Relaxed crystal structures

ZrRe15O32 (C2), relaxed in r2SCAN:
{"group": "C2", "cell": {"a": 9.244, "b": 11.342, "c": 9.665, "beta": 89.89}, "sites": [["Zr", "2a", 0, 0.0547, 0], ["Re", "2a", 0, 0.553, 0], ["Re", "4c", 0.2618, 0.9424, -0.0006], ["Re", "4c", 0.2521, 0.1949, 0.2496], ["Re", "4c", 0.7497, 0.1989, 0.2529], ["Re", "4c", 0.0005, 0.304, 0.2538], ["Re", "4c", 0.499, 0.3035, 0.2495], ["Re", "2b", 0, 0.0529, 0.5], ["Re", "2b", 0, 0.5535, 0.5], ["Re", "4c", 0.2487, 0.9475, 0.4999], ["O", "4c", 0.1823, 0.069, 0.1284], ["O", "4c", 0.6711, 0.0689, 0.1278], ["O", "4c", 0.9167, 0.1872, 0.1265], ["O", "4c", 0.4227, 0.1803, 0.1217], ["O", "4c", 0.9142, 0.9256, 0.1286], ["O", "4c", 0.4257, 0.9307, 0.1347], ["O", "4c", 0.17, 0.3178, 0.1245], ["O", "4c", 0.6734, 0.3217, 0.123], ["O", "4c", 0.3307, 0.0705, 0.3724], ["O", "4c", 0.8298, 0.0713, 0.3726], ["O", "4c", 0.0801, 0.1786, 0.3783], ["O", "4c", 0.5784, 0.1791, 0.3783], ["O", "4c", 0.0794, 0.9299, 0.3706], ["O", "4c", 0.5817, 0.9299, 0.373], ["O", "4c", 0.3301, 0.3202, 0.3791], ["O", "4c", 0.8291, 0.321, 0.3816]]}
